Relaxed surfaces of CuGe4Ta16C8Se8 (P63/mmc)

Miller indices refer to the conventional cell with roughly a = 6.7 Å, c = 30.2 Å. A slab's termination, or an adsorbate's site, needn't be the most stable one. Unless it was free, the lattice is the bulk crystal's, which may come from another functional.

A (0001) slab (32 C, 4 Cu, 16 Ge, 32 Se and 64 Ta atoms), relaxed in r2SCAN:
148
Lattice="6.6455 0 0 0 11.5104 0 0 0 45.3672" pbc="T T F"
Cu 0 0.027 8.064
Se 3.323 1.939 9.136
Se 0 2.054 9.114
Se 1.671 4.821 9.148
Se 4.974 4.821 9.148
Se 0 7.673 9.139
Se 3.323 7.656 9.148
Se 1.745 10.504 9.119
Se 4.9 10.504 9.119
Ta 0 0.008 10.915
Ta 3.323 0.044 10.912
Ta 1.685 2.905 10.905
Ta 4.961 2.905 10.905
Ta 0 5.763 10.901
Ta 3.323 5.769 10.912
Ta 1.658 8.613 10.907
Ta 4.988 8.613 10.907
C 1.656 0.972 12.048
C 4.989 0.972 12.048
C 0 9.603 12.044
C 3.323 9.602 12.041
C 0 3.849 12.051
C 3.323 3.848 12.068
C 1.657 6.725 12.064
C 4.989 6.725 12.064
Ta 0 1.931 13.176
Ta 3.323 1.925 13.194
Ta 1.66 4.809 13.192
Ta 4.986 4.809 13.192
Ta 0 7.689 13.198
Ta 3.323 7.688 13.194
Ta 1.664 10.557 13.178
Ta 4.982 10.557 13.178
Ge 0 0.01 15.062
Ge 3.323 0.003 15.063
Ge 1.657 2.887 15.064
Ge 4.989 2.887 15.064
Ge 0 5.765 15.067
Ge 3.323 5.767 15.068
Ge 1.665 8.651 15.066
Ge 4.981 8.651 15.066
Ta 0 1.926 16.946
Ta 3.323 1.927 16.932
Ta 1.662 4.805 16.945
Ta 4.983 4.805 16.945
Ta 0 7.686 16.933
Ta 3.323 7.684 16.946
Ta 1.66 10.565 16.947
Ta 4.986 10.565 16.947
C 1.665 0.972 18.075
C 4.98 0.972 18.075
C 0 3.847 18.081
C 3.323 3.842 18.073
C 1.658 6.727 18.071
C 4.988 6.727 18.071
C 0 9.599 18.074
C 3.323 9.603 18.083
Ta 0 0.011 19.215
Ta 3.323 0.028 19.225
Ta 1.676 2.879 19.225
Ta 4.97 2.879 19.225
Ta 0 5.783 19.223
Ta 3.323 5.765 19.213
Ta 1.646 8.634 19.224
Ta 5 8.634 19.224
Se 0 1.944 20.991
Se 3.323 1.929 20.993
Se 1.648 4.798 20.99
Se 4.998 4.798 20.99
Se 0 7.683 20.992
Se 3.323 7.699 20.99
Se 1.676 10.553 20.991
Se 4.97 10.553 20.991
Cu 3.323 5.773 22.683
Cu 0 11.493 22.684
Se 1.675 0.957 24.378
Se 4.97 0.957 24.378
Se 0 3.826 24.375
Se 3.323 3.812 24.376
Se 1.647 6.713 24.376
Se 4.998 6.713 24.376
Se 0 9.567 24.377
Se 3.323 9.582 24.376
Ta 1.647 2.876 26.143
Ta 4.999 2.876 26.143
Ta 0 5.727 26.142
Ta 1.677 8.631 26.143
Ta 4.969 8.631 26.143
Ta 3.323 11.483 26.144
Ta 3.323 5.744 26.152
Ta 0 11.501 26.155
C 0 1.913 27.294
C 3.323 1.908 27.286
C 1.657 4.783 27.292
C 4.988 4.783 27.292
C 0 7.662 27.285
C 3.323 7.667 27.293
C 1.665 10.539 27.296
C 4.981 10.539 27.296
Ta 1.66 0.951 28.422
Ta 4.985 0.951 28.422
Ta 0 3.828 28.435
Ta 3.323 3.829 28.421
Ta 1.663 6.701 28.42
Ta 4.983 6.701 28.42
Ta 0 9.581 28.421
Ta 3.323 9.579 28.434
Ge 1.666 2.869 30.303
Ge 4.979 2.869 30.303
Ge 3.323 5.745 30.305
Ge 0 5.752 30.304
Ge 1.658 8.615 30.301
Ge 4.988 8.615 30.301
Ge 0 11.499 30.299
Ge 3.323 11.501 30.3
Ta 1.663 0.946 32.175
Ta 4.982 0.946 32.175
Ta 0 3.83 32.173
Ta 3.323 3.824 32.191
Ta 1.659 6.708 32.19
Ta 4.986 6.708 32.19
Ta 0 9.578 32.173
Ta 3.323 9.577 32.169
C 0 1.907 33.299
C 3.323 1.907 33.316
C 1.666 4.783 33.32
C 4.979 4.783 33.32
C 0 7.663 33.326
C 3.323 7.662 33.323
C 1.666 10.541 33.303
C 4.979 10.541 33.303
Ta 1.638 2.85 34.462
Ta 5.007 2.85 34.462
Ta 0 5.711 34.455
Ta 3.323 5.747 34.453
Ta 1.665 8.653 34.46
Ta 4.98 8.653 34.46
Ta 0 11.496 34.455
Ta 3.323 11.503 34.466
Se 1.652 0.934 36.219
Se 4.994 0.934 36.219
Se 0 3.816 36.231
Se 1.578 6.762 36.248
Se 5.068 6.762 36.248
Se 0 9.61 36.219
Se 3.323 9.592 36.229
Se 3.323 3.701 36.253
Cu 3.323 5.728 37.303

A (0001) slab with O added as an adsorbate (32 C, 4 Cu, 16 Ge, 1 O, 32 Se and 64 Ta atoms), relaxed in r2SCAN with the first 139 atoms held:
149
Lattice="6.6455 0 0 0 11.5104 0 0 0 45.3672" pbc="T T F"
Cu 0 0.027 6.814
Se 3.323 1.939 7.886
Se 0 2.054 7.864
Se 1.671 4.821 7.898
Se 4.974 4.821 7.898
Se 0 7.673 7.889
Se 3.323 7.656 7.898
Se 1.745 10.504 7.869
Se 4.9 10.504 7.869
Ta 0 0.008 9.665
Ta 3.323 0.044 9.662
Ta 1.685 2.905 9.655
Ta 4.961 2.905 9.655
Ta 0 5.763 9.651
Ta 3.323 5.769 9.662
Ta 1.658 8.613 9.657
Ta 4.988 8.613 9.657
C 1.656 0.972 10.798
C 4.989 0.972 10.798
C 0 3.849 10.801
C 3.323 3.848 10.818
C 1.657 6.725 10.814
C 4.989 6.725 10.814
C 0 9.603 10.794
C 3.323 9.602 10.791
Ta 0 1.931 11.926
Ta 3.323 1.925 11.944
Ta 1.66 4.809 11.942
Ta 4.986 4.809 11.942
Ta 0 7.689 11.948
Ta 3.323 7.688 11.944
Ta 1.664 10.557 11.928
Ta 4.982 10.557 11.928
Ge 0 0.01 13.812
Ge 3.323 0.003 13.813
Ge 1.657 2.887 13.814
Ge 4.989 2.887 13.814
Ge 0 5.765 13.817
Ge 3.323 5.767 13.818
Ge 1.665 8.651 13.816
Ge 4.981 8.651 13.816
Ta 0 1.926 15.696
Ta 3.323 1.927 15.682
Ta 1.662 4.805 15.695
Ta 4.983 4.805 15.695
Ta 0 7.686 15.683
Ta 3.323 7.684 15.696
Ta 1.66 10.565 15.697
Ta 4.986 10.565 15.697
C 1.665 0.972 16.825
C 4.98 0.972 16.825
C 0 3.847 16.831
C 3.323 3.842 16.823
C 1.658 6.727 16.821
C 4.988 6.727 16.821
C 0 9.599 16.824
C 3.323 9.603 16.833
Ta 0 0.011 17.965
Ta 3.323 0.028 17.975
Ta 1.676 2.879 17.975
Ta 4.97 2.879 17.975
Ta 0 5.783 17.973
Ta 3.323 5.765 17.963
Ta 1.646 8.634 17.974
Ta 5 8.634 17.974
Se 0 1.944 19.741
Se 3.323 1.929 19.743
Se 1.648 4.798 19.74
Se 4.998 4.798 19.74
Se 0 7.683 19.742
Se 3.323 7.699 19.74
Se 1.676 10.553 19.741
Se 4.97 10.553 19.741
Cu 3.323 5.773 21.433
Cu 0 11.493 21.434
Se 1.675 0.957 23.128
Se 4.97 0.957 23.128
Se 0 3.826 23.125
Se 3.323 3.812 23.126
Se 1.647 6.713 23.126
Se 4.998 6.713 23.126
Se 0 9.567 23.127
Se 3.323 9.582 23.126
Ta 1.647 2.876 24.893
Ta 4.999 2.876 24.893
Ta 0 5.727 24.892
Ta 3.323 5.744 24.902
Ta 1.677 8.631 24.893
Ta 4.969 8.631 24.893
Ta 0 11.501 24.905
Ta 3.323 11.483 24.894
C 0 1.913 26.044
C 3.323 1.908 26.036
C 1.657 4.783 26.042
C 4.988 4.783 26.042
C 0 7.662 26.035
C 3.323 7.667 26.043
C 1.665 10.539 26.046
C 4.981 10.539 26.046
Ta 1.66 0.951 27.172
Ta 4.985 0.951 27.172
Ta 0 3.828 27.185
Ta 3.323 3.829 27.171
Ta 1.663 6.701 27.17
Ta 4.983 6.701 27.17
Ta 0 9.581 27.171
Ta 3.323 9.579 27.184
Ge 0 11.499 29.049
Ge 1.666 2.869 29.053
Ge 4.979 2.869 29.053
Ge 3.323 5.745 29.055
Ge 0 5.752 29.054
Ge 1.658 8.615 29.051
Ge 4.988 8.615 29.051
Ge 3.323 11.501 29.05
Ta 1.663 0.946 30.925
Ta 4.982 0.946 30.925
Ta 0 3.83 30.923
Ta 3.323 3.824 30.941
Ta 1.659 6.708 30.94
Ta 4.986 6.708 30.94
Ta 0 9.578 30.923
Ta 3.323 9.577 30.919
C 0 1.907 32.049
C 3.323 1.907 32.066
C 1.666 4.783 32.07
C 4.979 4.783 32.07
C 0 7.663 32.076
C 3.323 7.662 32.073
C 1.666 10.541 32.053
C 4.979 10.541 32.053
Ta 1.638 2.85 33.212
Ta 5.007 2.85 33.212
Ta 0 5.711 33.205
Ta 3.323 5.747 33.203
Ta 1.665 8.653 33.21
Ta 4.98 8.653 33.21
Ta 0 11.496 33.205
Ta 3.323 11.503 33.216
Se 3.323 3.759 34.882
Se 1.657 0.938 34.975
Se 4.988 0.938 34.975
Se 0 3.821 34.989
Se 1.613 6.746 34.994
Se 5.032 6.746 34.994
Se 0 9.603 34.97
Se 3.323 9.594 34.977
Cu 3.323 5.846 36.318
O 3.323 3.932 36.616

A (0001) slab with O added as an adsorbate (32 C, 4 Cu, 16 Ge, 1 O, 32 Se and 64 Ta atoms), relaxed in r2SCAN with the first 139 atoms held:
149
Lattice="6.6455 0 0 0 11.5104 0 0 0 45.3672" pbc="T T F"
Cu 0 0.027 6.814
Se 3.323 1.939 7.886
Se 0 2.054 7.864
Se 1.671 4.821 7.898
Se 4.974 4.821 7.898
Se 0 7.673 7.889
Se 3.323 7.656 7.898
Se 1.745 10.504 7.869
Se 4.9 10.504 7.869
Ta 0 0.008 9.665
Ta 3.323 0.044 9.662
Ta 1.685 2.905 9.655
Ta 4.961 2.905 9.655
Ta 0 5.763 9.651
Ta 3.323 5.769 9.662
Ta 1.658 8.613 9.657
Ta 4.988 8.613 9.657
C 1.656 0.972 10.798
C 4.989 0.972 10.798
C 0 3.849 10.801
C 3.323 3.848 10.818
C 1.657 6.725 10.814
C 4.989 6.725 10.814
C 0 9.603 10.794
C 3.323 9.602 10.791
Ta 0 1.931 11.926
Ta 3.323 1.925 11.944
Ta 1.66 4.809 11.942
Ta 4.986 4.809 11.942
Ta 0 7.689 11.948
Ta 3.323 7.688 11.944
Ta 1.664 10.557 11.928
Ta 4.982 10.557 11.928
Ge 0 0.01 13.812
Ge 3.323 0.003 13.813
Ge 1.657 2.887 13.814
Ge 4.989 2.887 13.814
Ge 0 5.765 13.817
Ge 3.323 5.767 13.818
Ge 1.665 8.651 13.816
Ge 4.981 8.651 13.816
Ta 0 1.926 15.696
Ta 3.323 1.927 15.682
Ta 1.662 4.805 15.695
Ta 4.983 4.805 15.695
Ta 0 7.686 15.683
Ta 3.323 7.684 15.696
Ta 1.66 10.565 15.697
Ta 4.986 10.565 15.697
C 1.665 0.972 16.825
C 4.98 0.972 16.825
C 0 3.847 16.831
C 3.323 3.842 16.823
C 1.658 6.727 16.821
C 4.988 6.727 16.821
C 0 9.599 16.824
C 3.323 9.603 16.833
Ta 0 0.011 17.965
Ta 3.323 0.028 17.975
Ta 1.676 2.879 17.975
Ta 4.97 2.879 17.975
Ta 0 5.783 17.973
Ta 3.323 5.765 17.963
Ta 1.646 8.634 17.974
Ta 5 8.634 17.974
Se 0 1.944 19.741
Se 3.323 1.929 19.743
Se 1.648 4.798 19.74
Se 4.998 4.798 19.74
Se 0 7.683 19.742
Se 3.323 7.699 19.74
Se 1.676 10.553 19.741
Se 4.97 10.553 19.741
Cu 3.323 5.773 21.433
Cu 0 11.493 21.434
Se 1.675 0.957 23.128
Se 4.97 0.957 23.128
Se 0 3.826 23.125
Se 3.323 3.812 23.126
Se 1.647 6.713 23.126
Se 4.998 6.713 23.126
Se 0 9.567 23.127
Se 3.323 9.582 23.126
Ta 1.647 2.876 24.893
Ta 4.999 2.876 24.893
Ta 0 5.727 24.892
Ta 3.323 5.744 24.902
Ta 1.677 8.631 24.893
Ta 4.969 8.631 24.893
Ta 0 11.501 24.905
Ta 3.323 11.483 24.894
C 0 1.913 26.044
C 3.323 1.908 26.036
C 1.657 4.783 26.042
C 4.988 4.783 26.042
C 0 7.662 26.035
C 3.323 7.667 26.043
C 1.665 10.539 26.046
C 4.981 10.539 26.046
Ta 1.66 0.951 27.172
Ta 4.985 0.951 27.172
Ta 0 3.828 27.185
Ta 3.323 3.829 27.171
Ta 1.663 6.701 27.17
Ta 4.983 6.701 27.17
Ta 0 9.581 27.171
Ta 3.323 9.579 27.184
Ge 0 11.499 29.049
Ge 1.666 2.869 29.053
Ge 4.979 2.869 29.053
Ge 3.323 5.745 29.055
Ge 0 5.752 29.054
Ge 1.658 8.615 29.051
Ge 4.988 8.615 29.051
Ge 3.323 11.501 29.05
Ta 1.663 0.946 30.925
Ta 4.982 0.946 30.925
Ta 0 3.83 30.923
Ta 3.323 3.824 30.941
Ta 1.659 6.708 30.94
Ta 4.986 6.708 30.94
Ta 0 9.578 30.923
Ta 3.323 9.577 30.919
C 0 1.907 32.049
C 3.323 1.907 32.066
C 1.666 4.783 32.07
C 4.979 4.783 32.07
C 0 7.663 32.076
C 3.323 7.662 32.073
C 1.666 10.541 32.053
C 4.979 10.541 32.053
Ta 1.638 2.85 33.212
Ta 5.007 2.85 33.212
Ta 0 5.711 33.205
Ta 3.323 5.747 33.203
Ta 1.665 8.653 33.21
Ta 4.98 8.653 33.21
Ta 0 11.496 33.205
Ta 3.323 11.503 33.216
Se 1.652 0.935 34.915
Se 4.994 0.937 34.978
Se 3.321 3.695 35.009
Se 0.002 3.81 34.985
Se 1.58 6.762 34.997
Se 5.065 6.76 34.997
Se 0.004 9.614 34.973
Se 3.319 9.597 34.982
Cu 3.321 5.722 36.063
O 1.642 0.969 36.568

A (0001) slab (32 C, 4 Cu, 16 Ge, 32 Se and 64 Ta atoms), relaxed in HSE06+D4 with the first 139 atoms held:
148
Lattice="6.6455 0 0 0 11.5104 0 0 0 45.3672" pbc="T T F"
Cu 0 0.027 6.814
Se 3.323 1.939 7.886
Se 0 2.054 7.864
Se 1.671 4.821 7.898
Se 4.974 4.821 7.898
Se 0 7.673 7.889
Se 3.323 7.656 7.898
Se 1.745 10.504 7.869
Se 4.9 10.504 7.869
Ta 0 0.008 9.665
Ta 3.323 0.044 9.662
Ta 1.685 2.905 9.655
Ta 4.961 2.905 9.655
Ta 0 5.763 9.651
Ta 3.323 5.769 9.662
Ta 1.658 8.613 9.657
Ta 4.988 8.613 9.657
C 1.656 0.972 10.798
C 4.989 0.972 10.798
C 0 3.849 10.801
C 3.323 3.848 10.818
C 1.657 6.725 10.814
C 4.989 6.725 10.814
C 0 9.603 10.794
C 3.323 9.602 10.791
Ta 0 1.931 11.926
Ta 3.323 1.925 11.944
Ta 1.66 4.809 11.942
Ta 4.986 4.809 11.942
Ta 0 7.689 11.948
Ta 3.323 7.688 11.944
Ta 1.664 10.557 11.928
Ta 4.982 10.557 11.928
Ge 0 0.01 13.812
Ge 3.323 0.003 13.813
Ge 1.657 2.887 13.814
Ge 4.989 2.887 13.814
Ge 0 5.765 13.817
Ge 3.323 5.767 13.818
Ge 1.665 8.651 13.816
Ge 4.981 8.651 13.816
Ta 0 1.926 15.696
Ta 3.323 1.927 15.682
Ta 1.662 4.805 15.695
Ta 4.983 4.805 15.695
Ta 0 7.686 15.683
Ta 3.323 7.684 15.696
Ta 1.66 10.565 15.697
Ta 4.986 10.565 15.697
C 1.665 0.972 16.825
C 4.98 0.972 16.825
C 0 3.847 16.831
C 3.323 3.842 16.823
C 1.658 6.727 16.821
C 4.988 6.727 16.821
C 0 9.599 16.824
C 3.323 9.603 16.833
Ta 0 0.011 17.965
Ta 3.323 0.028 17.975
Ta 1.676 2.879 17.975
Ta 4.97 2.879 17.975
Ta 0 5.783 17.973
Ta 3.323 5.765 17.963
Ta 1.646 8.634 17.974
Ta 5 8.634 17.974
Se 0 1.944 19.741
Se 3.323 1.929 19.743
Se 1.648 4.798 19.74
Se 4.998 4.798 19.74
Se 0 7.683 19.742
Se 3.323 7.699 19.74
Se 1.676 10.553 19.741
Se 4.97 10.553 19.741
Cu 3.323 5.773 21.433
Cu 0 11.493 21.434
Se 1.675 0.957 23.128
Se 4.97 0.957 23.128
Se 0 3.826 23.125
Se 3.323 3.812 23.126
Se 1.647 6.713 23.126
Se 4.998 6.713 23.126
Se 0 9.567 23.127
Se 3.323 9.582 23.126
Ta 1.647 2.876 24.893
Ta 4.999 2.876 24.893
Ta 0 5.727 24.892
Ta 3.323 5.744 24.902
Ta 1.677 8.631 24.893
Ta 4.969 8.631 24.893
Ta 0 11.501 24.905
Ta 3.323 11.483 24.894
C 0 1.913 26.044
C 3.323 1.908 26.036
C 1.657 4.783 26.042
C 4.988 4.783 26.042
C 0 7.662 26.035
C 3.323 7.667 26.043
C 1.665 10.539 26.046
C 4.981 10.539 26.046
Ta 1.66 0.951 27.172
Ta 4.985 0.951 27.172
Ta 0 3.828 27.185
Ta 3.323 3.829 27.171
Ta 1.663 6.701 27.17
Ta 4.983 6.701 27.17
Ta 0 9.581 27.171
Ta 3.323 9.579 27.184
Ge 0 11.499 29.049
Ge 1.666 2.869 29.053
Ge 4.979 2.869 29.053
Ge 3.323 5.745 29.055
Ge 0 5.752 29.054
Ge 1.658 8.615 29.051
Ge 4.988 8.615 29.051
Ge 3.323 11.501 29.05
Ta 1.663 0.946 30.925
Ta 4.982 0.946 30.925
Ta 0 3.83 30.923
Ta 3.323 3.824 30.941
Ta 1.659 6.708 30.94
Ta 4.986 6.708 30.94
Ta 0 9.578 30.923
Ta 3.323 9.577 30.919
C 0 1.907 32.049
C 3.323 1.907 32.066
C 1.666 4.783 32.07
C 4.979 4.783 32.07
C 0 7.663 32.076
C 3.323 7.662 32.073
C 1.666 10.541 32.053
C 4.979 10.541 32.053
Ta 1.638 2.85 33.212
Ta 5.007 2.85 33.212
Ta 0 5.711 33.205
Ta 3.323 5.747 33.203
Ta 1.665 8.653 33.21
Ta 4.98 8.653 33.21
Ta 0 11.496 33.205
Ta 3.323 11.503 33.216
Se 1.652 0.933 34.956
Se 4.994 0.933 34.956
Se 3.323 3.714 34.973
Se 0 3.814 34.967
Se 1.586 6.752 34.97
Se 5.06 6.752 34.97
Se 0 9.604 34.955
Se 3.323 9.589 34.965
Cu 3.323 5.728 36.121

A (0001) slab with O added as an adsorbate (32 C, 4 Cu, 16 Ge, 1 O, 32 Se and 64 Ta atoms), relaxed in HSE06+D4 with the first 139 atoms held:
149
Lattice="6.6455 0 0 0 11.5104 0 0 0 45.3672" pbc="T T F"
Cu 0 0.027 6.814
Se 3.323 1.939 7.886
Se 0 2.054 7.864
Se 1.671 4.821 7.898
Se 4.974 4.821 7.898
Se 0 7.673 7.889
Se 3.323 7.656 7.898
Se 1.745 10.504 7.869
Se 4.9 10.504 7.869
Ta 0 0.008 9.665
Ta 3.323 0.044 9.662
Ta 1.685 2.905 9.655
Ta 4.961 2.905 9.655
Ta 0 5.763 9.651
Ta 3.323 5.769 9.662
Ta 1.658 8.613 9.657
Ta 4.988 8.613 9.657
C 1.656 0.972 10.798
C 4.989 0.972 10.798
C 0 3.849 10.801
C 3.323 3.848 10.818
C 1.657 6.725 10.814
C 4.989 6.725 10.814
C 0 9.603 10.794
C 3.323 9.602 10.791
Ta 0 1.931 11.926
Ta 3.323 1.925 11.944
Ta 1.66 4.809 11.942
Ta 4.986 4.809 11.942
Ta 0 7.689 11.948
Ta 3.323 7.688 11.944
Ta 1.664 10.557 11.928
Ta 4.982 10.557 11.928
Ge 0 0.01 13.812
Ge 3.323 0.003 13.813
Ge 1.657 2.887 13.814
Ge 4.989 2.887 13.814
Ge 0 5.765 13.817
Ge 3.323 5.767 13.818
Ge 1.665 8.651 13.816
Ge 4.981 8.651 13.816
Ta 0 1.926 15.696
Ta 3.323 1.927 15.682
Ta 1.662 4.805 15.695
Ta 4.983 4.805 15.695
Ta 0 7.686 15.683
Ta 3.323 7.684 15.696
Ta 1.66 10.565 15.697
Ta 4.986 10.565 15.697
C 1.665 0.972 16.825
C 4.98 0.972 16.825
C 0 3.847 16.831
C 3.323 3.842 16.823
C 1.658 6.727 16.821
C 4.988 6.727 16.821
C 0 9.599 16.824
C 3.323 9.603 16.833
Ta 0 0.011 17.965
Ta 3.323 0.028 17.975
Ta 1.676 2.879 17.975
Ta 4.97 2.879 17.975
Ta 0 5.783 17.973
Ta 3.323 5.765 17.963
Ta 1.646 8.634 17.974
Ta 5 8.634 17.974
Se 0 1.944 19.741
Se 3.323 1.929 19.743
Se 1.648 4.798 19.74
Se 4.998 4.798 19.74
Se 0 7.683 19.742
Se 3.323 7.699 19.74
Se 1.676 10.553 19.741
Se 4.97 10.553 19.741
Cu 3.323 5.773 21.433
Cu 0 11.493 21.434
Se 1.675 0.957 23.128
Se 4.97 0.957 23.128
Se 0 3.826 23.125
Se 3.323 3.812 23.126
Se 1.647 6.713 23.126
Se 4.998 6.713 23.126
Se 0 9.567 23.127
Se 3.323 9.582 23.126
Ta 1.647 2.876 24.893
Ta 4.999 2.876 24.893
Ta 0 5.727 24.892
Ta 3.323 5.744 24.902
Ta 1.677 8.631 24.893
Ta 4.969 8.631 24.893
Ta 0 11.501 24.905
Ta 3.323 11.483 24.894
C 0 1.913 26.044
C 3.323 1.908 26.036
C 1.657 4.783 26.042
C 4.988 4.783 26.042
C 0 7.662 26.035
C 3.323 7.667 26.043
C 1.665 10.539 26.046
C 4.981 10.539 26.046
Ta 1.66 0.951 27.172
Ta 4.985 0.951 27.172
Ta 0 3.828 27.185
Ta 3.323 3.829 27.171
Ta 1.663 6.701 27.17
Ta 4.983 6.701 27.17
Ta 0 9.581 27.171
Ta 3.323 9.579 27.184
Ge 0 11.499 29.049
Ge 1.666 2.869 29.053
Ge 4.979 2.869 29.053
Ge 3.323 5.745 29.055
Ge 0 5.752 29.054
Ge 1.658 8.615 29.051
Ge 4.988 8.615 29.051
Ge 3.323 11.501 29.05
Ta 1.663 0.946 30.925
Ta 4.982 0.946 30.925
Ta 0 3.83 30.923
Ta 3.323 3.824 30.941
Ta 1.659 6.708 30.94
Ta 4.986 6.708 30.94
Ta 0 9.578 30.923
Ta 3.323 9.577 30.919
C 0 1.907 32.049
C 3.323 1.907 32.066
C 1.666 4.783 32.07
C 4.979 4.783 32.07
C 0 7.663 32.076
C 3.323 7.662 32.073
C 1.666 10.541 32.053
C 4.979 10.541 32.053
Ta 1.638 2.85 33.212
Ta 5.007 2.85 33.212
Ta 0 5.711 33.205
Ta 3.323 5.747 33.203
Ta 1.665 8.653 33.21
Ta 4.98 8.653 33.21
Ta 0 11.496 33.205
Ta 3.323 11.503 33.216
Se 3.323 3.776 34.862
Se 1.658 0.938 34.96
Se 4.988 0.938 34.96
Se 0 3.816 34.974
Se 1.623 6.733 34.967
Se 5.023 6.733 34.967
Se 0 9.597 34.956
Se 3.323 9.59 34.965
Cu 3.323 5.916 36.433
O 3.323 3.951 36.565
